Relaxed surfaces of SiBe4C3 (I-4m2)

Miller indices refer to the conventional cell with roughly a = 3.1 Å, c = 13.1 Å. A slab's termination, or an adsorbate's site, needn't be the most stable one. Unless it was free, the lattice is the bulk crystal's, which may come from another functional.

A (103) slab (20 Be, 15 C and 5 Si atoms), relaxed in r2SCAN with the first 13 atoms held:
40
Lattice="3.0408 0 0 -1.5204 8.021 0 0 0 25.1072" pbc="T T F"
Be 0 7.213 10.6
Be 1.52 4.746 10.743
Si 1.52 1.104 11.923
Be 0 3.691 11.863
Be 1.52 6.539 11.983
C 1.52 4.683 12.548
C 0 7.315 12.519
C 0 2.05 12.576
Be 0 5.484 13.102
Be 1.52 3.017 13.245
Be 0 1.962 14.364
Si 0 7.396 14.424
Be 1.52 4.809 14.484
Be 0 7.286 6.896
Si 1.52 4.461 6.989
Be 0 1.958 7.129
C 0 0.123 7.435
C 0 5.522 7.353
C 1.52 2.705 7.549
Be 1.52 0.932 8.069
Be 1.521 6.493 8.16
Be 0 5.426 9.333
Be 0 0.236 9.492
Si 1.521 2.815 9.458
C 1.52 1.004 9.993
C 0 3.789 10.042
C 1.52 6.4 9.96
C 1.52 2.939 14.987
C 0 5.604 14.995
C 0 0.327 15.07
Be 0 3.793 15.595
Be 1.52 1.288 15.735
Be 0 0.268 16.901
Be 1.52 3.064 16.936
Si 0 5.625 17.085
C 0 3.833 17.393
C 1.52 1.26 17.566
C 1.52 6.656 17.661
Be 0 2.184 18.013
Be 0 7.576 18.173

A (116) slab (28 Be, 21 C and 7 Si atoms), relaxed in r2SCAN:
56
Lattice="4.3003 0 0 0 9.2271 0 0 0 23.1205" pbc="T T F"
Be 0.123 7.772 6.847
C 0.962 0.078 6.941
C 1.223 3.354 7.003
Be 0.215 4.845 7.018
Be 2.151 4.845 6.993
C 1.137 6.343 6.984
Si 1.817 1.66 7.119
Be 2.019 7.92 7.147
Be 0.004 3.192 8.305
C 3.299 4.835 8.403
Be 2.207 6.292 8.433
C 3.214 7.841 8.432
Si 4.226 0.186 8.477
C 3.191 1.769 8.466
Be 0.037 6.427 8.533
Be 2.201 3.397 8.553
Be 2.135 1.719 9.942
Be 0.015 4.762 9.897
C 1.086 3.322 10.021
C 1.075 6.355 9.998
Si 2.118 7.937 10.033
C 1.057 0.283 10.063
Be 0.011 1.868 10.106
Be 2.123 4.921 10.13
Be 0.001 0.201 11.499
Be 2.145 3.252 11.48
C 3.223 4.853 11.521
Be 2.145 0.38 11.64
C 3.229 1.816 11.56
Be 0.001 3.431 11.622
Si 4.295 6.429 11.56
C 3.223 8.006 11.6
Be 0.011 1.764 13.014
Be 2.123 7.937 12.99
C 1.086 0.309 13.099
C 1.057 3.348 13.057
Si 2.118 4.921 13.088
C 1.075 6.503 13.123
Be 2.135 1.913 13.178
Be 0.015 8.097 13.223
Be 2.201 0.235 14.567
Si 4.226 3.445 14.643
Be 0.037 6.432 14.588
C 3.191 1.862 14.654
C 3.214 5.018 14.688
Be 2.207 6.567 14.687
C 3.299 8.024 14.718
Be 0.004 0.44 14.815
Si 1.817 1.971 16.002
Be 2.019 4.938 15.973
C 1.223 0.277 16.118
C 1.137 6.516 16.137
Be 0.215 8.014 16.103
Be 2.151 8.014 16.128
C 0.962 3.553 16.18
Be 0.123 5.087 16.273

A (102) slab (32 Be, 24 C and 8 Si atoms), relaxed in r2SCAN with the first 24 atoms held:
64
Lattice="3.0408 0 0 0 14.5297 0 0 0 24.8631" pbc="T T F"
Be 0 8.6 10.534
Be 0 1.545 10.63
C 0 5.127 10.607
C 1.52 2.402 11.025
Be 1.52 13.249 11.002
Be 1.52 6.195 11.099
Si 0 10.711 11.507
C 0 14.344 11.507
Be 1.52 0.699 11.914
Be 1.52 8.174 12.011
C 1.52 11.756 11.988
Be 0 5.348 12.383
C 0 9.031 12.406
Be 0 12.823 12.48
Si 1.52 2.81 12.888
C 1.52 6.443 12.888
Be 0 7.327 13.295
Be 0 0.272 13.392
C 0 3.855 13.369
C 1.52 1.129 13.787
Be 1.52 11.977 13.764
Be 1.52 4.922 13.861
Si 0 9.439 14.268
C 0 13.071 14.268
Be 0 8.13 6.915
C 1.52 8.998 7.315
Be 0 10.057 7.465
C 0 6.35 7.622
Si 1.52 5.306 7.681
Be 0 2.804 8.051
Be 1.52 0.126 8.319
C 1.52 3.634 8.303
Be 1.52 7.595 8.3
C 0 1.102 8.687
Si 0 11.895 8.678
C 1.52 13.06 9.098
Be 1.52 1.962 9.154
Be 1.52 9.559 9.171
Be 0 6.642 9.644
C 0 10.285 9.718
Be 0 14.04 9.665
C 1.52 7.644 10.071
Si 1.52 4.062 10.216
Be 1.52 13.978 14.68
Be 1.52 6.948 14.789
C 1.52 10.492 14.753
C 0 7.777 15.139
Be 0 4.069 15.199
Be 0 11.551 15.245
C 1.52 5.126 15.688
Si 1.52 1.479 15.819
Be 0 6.065 16.038
C 0 2.59 16.212
Be 0 13.513 16.15
C 1.52 14.32 16.449
Be 1.52 3.528 16.571
Be 1.52 10.772 16.562
Si 0 8.205 17.109
C 0 11.831 17.06
Be 1.52 12.806 17.341
C 1.52 9.289 17.576
Be 1.52 5.949 17.661
C 0 6.52 17.779
Be 0 10.27 17.945

A (101) slab (16 Be, 12 C and 4 Si atoms), relaxed in r2SCAN with the first 12 atoms held:
32
Lattice="3.0408 0 0 -1.5204 6.7708 0 0 0 25.0504" pbc="T T F"
Be 0 1.583 10.345
Be 0 3.706 10.835
C 1.52 4.626 11.046
Be 1.52 1.016 11.775
C 0 2.19 12.045
Be 1.52 3.14 12.264
Si 1.52 5.405 12.786
C 0 6.526 13.044
Be 0 0.9 13.308
Be 0 3.024 13.798
C 1.52 3.943 14.01
Be 1.52 0.333 14.738
Si 1.52 6.662 6.95
C 1.52 1.037 7.017
Be 0 2.034 7.288
Be 0 4.483 8.042
C 1.52 5.28 8.163
Be 1.52 1.671 8.771
C 0 2.845 8.92
Be 1.52 3.798 9.259
Si 1.52 6.09 9.882
C 1.52 0.456 10.066
C 0 1.477 14.939
Be 1.52 2.47 15.209
Si 1.521 4.723 15.874
C 0 5.871 16.118
Be 0 0.225 16.296
Be 0 2.287 16.707
C 1.521 3.219 16.853
Be 0 6.735 17.781
C 0 0.947 17.933
Be 1.521 1.981 18.09
